Relaxed structures: Pa-3 RuSe2(100) on P-3m1 CaMg2As2(10-11)

3 cells of RuSe2(100) on 3 of CaMg2As2(10-11), with [011] along [2-1-1-3]; the film is strained by +2.2% and −4.0% in the plane and +0.5% along its normal. The learned potential PET-MAD placed the film on the substrate, for up to three pairs of terminations. DFT then relaxed up to 6 Å on each side of the interface, with the rest of the substrate held and the rest of the film rigid, and the same atoms of each slab alone.

The interface (36 As, 18 Ca, 36 Mg, 48 Ru and 96 Se atoms), relaxed in r2SCAN+rVV10:
234
Lattice="2.1677 8.031 0 -13.0063 0 0 0 0 56" pbc="T T F"
Mg -10.84 3.81 6.618
Mg -6.505 3.81 6.618
Mg -2.169 3.81 6.618
As -8.672 5.143 7.05
As -4.336 5.143 7.05
As -0.001 5.143 7.05
Ca -10.839 7.335 7.417
Ca -6.504 7.335 7.417
Ca -2.168 7.335 7.417
As -10.84 1.392 7.596
As -6.505 1.392 7.596
As -2.17 1.392 7.596
Mg -8.672 2.651 8.413
Mg -4.337 2.651 8.413
Mg -0.001 2.651 8.413
Mg -8.672 5.541 9.669
Mg -4.336 5.541 9.669
Mg -0.001 5.541 9.669
As -10.84 6.877 10.394
As -6.505 6.877 10.394
As -2.169 6.877 10.394
Ca -10.839 1.017 10.678
Ca -6.503 1.017 10.678
Ca -2.168 1.017 10.678
As -8.672 3.16 10.992
As -4.336 3.16 10.992
As -0.001 3.16 10.992
Mg -10.839 4.477 11.678
Mg -6.503 4.477 11.678
Mg -2.168 4.477 11.678
Mg -10.839 7.329 13.001
Mg -6.503 7.329 13.001
Mg -2.168 7.329 13.001
As -10.839 0.606 13.725
As -6.503 0.606 13.725
As -2.168 0.606 13.725
Ca -8.671 2.765 13.999
Ca -4.335 2.765 13.999
Ca 0 2.765 13.999
As -10.839 4.924 14.273
As -6.503 4.924 14.273
As -2.168 4.924 14.273
Mg -8.671 6.232 14.997
Mg -4.335 6.232 14.997
Mg 0 6.232 14.997
Mg -10.839 1.053 16.32
Mg -6.503 1.053 16.32
Mg -2.168 1.053 16.32
As -8.671 2.362 17.044
As -4.335 2.362 17.044
As 0 2.362 17.044
Ca -10.839 4.52 17.318
Ca -6.503 4.52 17.318
Ca -2.168 4.52 17.318
As -8.671 6.679 17.592
As -4.335 6.679 17.592
As 0 6.679 17.592
Mg -10.839 7.988 18.316
Mg -6.503 7.988 18.316
Mg -2.168 7.988 18.316
Mg -8.671 2.808 19.639
Mg -4.335 2.808 19.639
Mg 0 2.808 19.639
As -6.501 4.144 20.327
As -10.853 4.102 20.354
As -2.181 4.111 20.366
Ca -8.687 6.274 20.626
Ca -4.343 6.313 20.64
Ca -0.008 6.271 20.647
As -8.651 0.418 20.93
As -4.344 0.419 20.915
As 0.012 0.4 20.916
Mg -2.157 1.694 21.637
Mg -6.495 1.771 21.62
Mg -10.818 1.699 21.672
Mg -10.834 4.604 22.927
Mg -6.502 4.713 22.902
Mg -2.221 4.683 22.917
As -8.727 5.875 23.633
As -0.059 5.873 23.706
As -4.357 6.028 23.731
Ca 2.135 7.918 23.954
Ca -6.544 8.001 24.012
Ca -2.171 8.028 23.95
As -6.425 2.388 24.213
As -2.163 2.037 24.262
As -10.77 2.085 24.335
Mg -0.006 3.353 24.483
Mg -4.29 3.652 24.788
Mg -8.62 3.556 24.908
Se -10.679 6.64 26.641
Se -7.864 1.19 26.711
Se -4.573 1.167 26.688
Se -7.427 6.72 26.719
Se -2.766 3.994 26.804
Se 0.472 4.022 26.843
Ru -6.273 2.861 27.311
Ru -11.308 0.28 27.448
Ru -2.337 1.669 27.407
Ru -10.266 4.33 27.458
Ru -1.189 5.622 27.519
Ru -5.204 6.977 27.517
Se -7.932 4.653 27.978
Se 0.411 7.346 28.046
Se -9.746 1.985 28.126
Se -0.011 1.99 28.082
Se -4.718 4.624 28.102
Se -2.879 7.315 28.139
Se -6.469 2.022 29.603
Se -3.192 1.965 29.623
Se -9.351 7.368 29.616
Se -11.134 4.664 29.657
Se -1.415 4.694 29.677
Se -6.085 7.337 29.662
Ru -7.663 5.651 30.348
Ru 1.37 7.003 30.35
Ru -4.779 0.297 30.374
Ru -8.755 1.652 30.366
Ru 0.279 2.975 30.372
Ru -3.711 4.311 30.38
Se -11.046 1.27 31.097
Se -1.312 1.301 31.095
Se -5.995 3.941 31.087
Se -9.251 3.978 31.093
Se -4.201 6.647 31.11
Se -0.925 6.639 31.104
Se -7.815 1.303 32.621
Se -4.54 1.267 32.626
Se 0.518 3.944 32.626
Se -2.757 3.98 32.621
Se -7.43 6.621 32.626
Se -10.706 6.657 32.621
Ru -11.28 0.303 33.352
Ru -2.248 1.641 33.352
Ru -6.222 2.98 33.352
Ru -10.196 4.318 33.352
Ru -1.164 5.657 33.352
Ru -5.138 6.995 33.352
Se -9.684 1.979 34.079
Se 0.046 2.014 34.078
Se -7.903 4.691 34.078
Se -4.626 4.656 34.079
Se 0.432 7.333 34.079
Se -2.845 7.368 34.078
Se -6.455 2.013 35.618
Se -3.182 1.977 35.618
Se -11.131 4.654 35.618
Se -1.397 4.69 35.618
Se -6.073 7.331 35.618
Se -9.346 7.367 35.618
Ru -4.776 0.302 36.344
Ru -8.746 1.64 36.343
Ru 0.282 2.979 36.344
Ru -3.688 4.317 36.343
Ru -7.667 5.656 36.344
Ru 1.37 6.994 36.343
Se -11.039 1.266 37.07
Se -1.313 1.303 37.073
Se -5.981 3.943 37.07
Se -9.261 3.98 37.073
Se -0.923 6.62 37.07
Se -4.203 6.657 37.073
Se -7.815 1.303 38.608
Se -4.54 1.267 38.613
Se 0.518 3.944 38.613
Se -2.757 3.98 38.608
Se -7.43 6.621 38.613
Se -10.706 6.657 38.608
Ru -11.28 0.303 39.338
Ru -2.248 1.641 39.339
Ru -6.222 2.98 39.338
Ru -10.196 4.318 39.339
Ru -1.164 5.657 39.338
Ru -5.138 6.995 39.339
Se -9.684 1.979 40.066
Se 0.046 2.014 40.065
Se -7.903 4.691 40.065
Se -4.626 4.656 40.066
Se 0.432 7.333 40.066
Se -2.845 7.368 40.065
Se -6.455 2.013 41.605
Se -3.182 1.977 41.605
Se -11.131 4.654 41.605
Se -1.397 4.69 41.605
Se -6.073 7.331 41.605
Se -9.346 7.367 41.605
Ru -4.776 0.302 42.331
Ru -8.746 1.64 42.329
Ru 0.282 2.979 42.331
Ru -3.688 4.317 42.329
Ru -7.667 5.656 42.331
Ru 1.37 6.994 42.329
Se -11.039 1.266 43.056
Se -1.313 1.303 43.06
Se -5.981 3.943 43.056
Se -9.261 3.98 43.06
Se -0.923 6.62 43.056
Se -4.203 6.657 43.06
Se -7.795 1.296 44.595
Se -4.536 1.286 44.599
Se -2.737 3.973 44.595
Se 0.522 3.963 44.599
Se -10.686 6.65 44.595
Se -7.426 6.64 44.599
Ru -11.274 0.303 45.33
Ru -2.243 1.642 45.33
Ru -6.216 2.98 45.33
Ru -10.192 4.319 45.33
Ru -1.158 5.657 45.33
Ru -5.134 6.996 45.33
Se -9.702 1.987 46.038
Se 0.041 2 46.035
Se -7.908 4.677 46.035
Se -4.644 4.663 46.038
Se 0.414 7.34 46.038
Se -2.85 7.354 46.035
Se -6.501 1.987 47.653
Se -3.228 1.961 47.652
Se -11.177 4.638 47.652
Se -1.443 4.664 47.653
Se -9.391 7.341 47.653
Se -6.119 7.315 47.652
Ru -4.811 0.194 48.18
Ru -8.861 1.672 48.18
Ru 0.247 2.871 48.18
Ru -3.803 4.349 48.18
Ru -7.701 5.548 48.18
Ru 1.256 7.026 48.18
Se -11.079 1.265 49.027
Se -1.33 1.275 49.034
Se -6.021 3.942 49.027
Se -9.278 3.952 49.034
Se -4.22 6.629 49.034
Se -0.963 6.619 49.027

The strained slab of Pa-3 RuSe2(100) alone (48 Ru and 96 Se atoms), relaxed in r2SCAN+rVV10:
144
Lattice="2.1677 8.031 0 -13.0063 0 0 0 0 35.84" pbc="T T F"
Se -7.897 1.336 6.753
Se -4.649 1.345 6.756
Se -2.839 4.013 6.753
Se 0.409 4.022 6.756
Se -10.787 6.69 6.753
Se -7.539 6.699 6.756
Ru -11.402 0.287 7.566
Ru -2.421 1.714 7.566
Ru -6.344 2.964 7.566
Ru -10.369 4.391 7.566
Ru -1.286 5.641 7.566
Ru -5.311 7.068 7.566
Se -0.083 2.057 8.149
Se -8.031 4.734 8.149
Se -2.973 7.41 8.149
Se -9.812 2.018 8.152
Se -4.754 4.695 8.152
Se 0.304 7.372 8.152
Se -3.276 2.044 9.717
Se -6.543 2.069 9.718
Se -11.224 4.721 9.717
Se -1.485 4.746 9.718
Se -9.434 7.423 9.718
Se -6.166 7.398 9.717
Ru -4.851 0.363 10.437
Ru -8.829 1.71 10.437
Ru 0.207 3.04 10.437
Ru -3.771 4.387 10.437
Ru -7.741 5.717 10.437
Ru 1.287 7.064 10.437
Se -11.121 1.337 11.175
Se -1.384 1.362 11.176
Se -9.332 4.039 11.176
Se -6.063 4.014 11.175
Se -4.274 6.716 11.176
Se -1.005 6.691 11.175
Se -4.613 1.331 12.705
Se -7.889 1.367 12.7
Se -2.831 4.044 12.7
Se 0.445 4.008 12.705
Se -10.779 6.721 12.7
Se -7.503 6.685 12.705
Ru -11.353 0.366 13.431
Ru -2.321 1.704 13.431
Ru -6.295 3.043 13.431
Ru -10.27 4.381 13.431
Ru -1.237 5.72 13.431
Ru -5.212 7.058 13.431
Se -9.757 2.042 14.158
Se -0.028 2.077 14.157
Se -4.699 4.719 14.158
Se -7.976 4.754 14.157
Se -2.918 7.431 14.157
Se 0.359 7.396 14.158
Se -3.256 2.041 15.697
Se -6.529 2.076 15.697
Se -11.204 4.718 15.697
Se -1.471 4.753 15.697
Se -9.419 7.43 15.697
Se -6.146 7.394 15.697
Ru -4.85 0.365 16.423
Ru -8.82 1.703 16.422
Ru 0.208 3.042 16.423
Ru -3.762 4.38 16.422
Ru -7.74 5.719 16.423
Ru 1.296 7.057 16.422
Se -11.113 1.329 17.148
Se -6.055 4.006 17.148
Se -0.997 6.684 17.148
Se -1.386 1.367 17.152
Se -9.335 4.044 17.152
Se -4.277 6.721 17.152
Se -4.613 1.331 18.692
Se -7.889 1.367 18.687
Se -2.831 4.044 18.687
Se 0.445 4.008 18.692
Se -10.779 6.721 18.687
Se -7.503 6.685 18.692
Ru -11.353 0.366 19.417
Ru -2.321 1.704 19.418
Ru -6.295 3.043 19.417
Ru -10.27 4.381 19.418
Ru -1.237 5.72 19.417
Ru -5.212 7.058 19.418
Se -9.757 2.042 20.145
Se -0.028 2.077 20.144
Se -4.699 4.719 20.145
Se -7.976 4.754 20.144
Se -2.918 7.431 20.144
Se 0.359 7.396 20.145
Se -3.256 2.041 21.684
Se -6.529 2.076 21.684
Se -11.204 4.718 21.684
Se -1.471 4.753 21.684
Se -9.419 7.43 21.684
Se -6.146 7.394 21.684
Ru -4.85 0.365 22.41
Ru -8.82 1.703 22.408
Ru 0.208 3.042 22.41
Ru -3.762 4.38 22.408
Ru -7.74 5.719 22.41
Ru 1.296 7.057 22.408
Se -11.113 1.329 23.135
Se -1.386 1.367 23.139
Se -9.335 4.044 23.139
Se -6.055 4.006 23.135
Se -4.277 6.721 23.139
Se -0.997 6.684 23.135
Se -4.609 1.35 24.678
Se -7.869 1.359 24.674
Se -2.811 4.036 24.674
Se 0.449 4.027 24.678
Se -10.759 6.713 24.674
Se -7.499 6.704 24.678
Ru -11.348 0.366 25.409
Ru -2.317 1.705 25.409
Ru -6.289 3.043 25.409
Ru -10.265 4.382 25.409
Ru -1.231 5.72 25.409
Ru -5.207 7.059 25.409
Se -9.775 2.05 26.116
Se -0.033 2.064 26.114
Se -7.981 4.741 26.114
Se -4.717 4.727 26.116
Se -2.923 7.418 26.114
Se 0.341 7.404 26.116
Se -6.574 2.05 27.732
Se -3.302 2.024 27.731
Se -11.25 4.701 27.731
Se -1.516 4.727 27.732
Se -9.464 7.404 27.732
Se -6.192 7.378 27.731
Ru -4.884 0.257 28.259
Ru -8.934 1.735 28.259
Ru 0.174 2.934 28.259
Ru -3.876 4.412 28.259
Ru -7.774 5.611 28.259
Ru 1.182 7.089 28.259
Se -11.152 1.329 29.106
Se -1.403 1.339 29.113
Se -9.351 4.016 29.113
Se -6.094 4.005 29.106
Se -4.293 6.693 29.113
Se -1.036 6.683 29.106
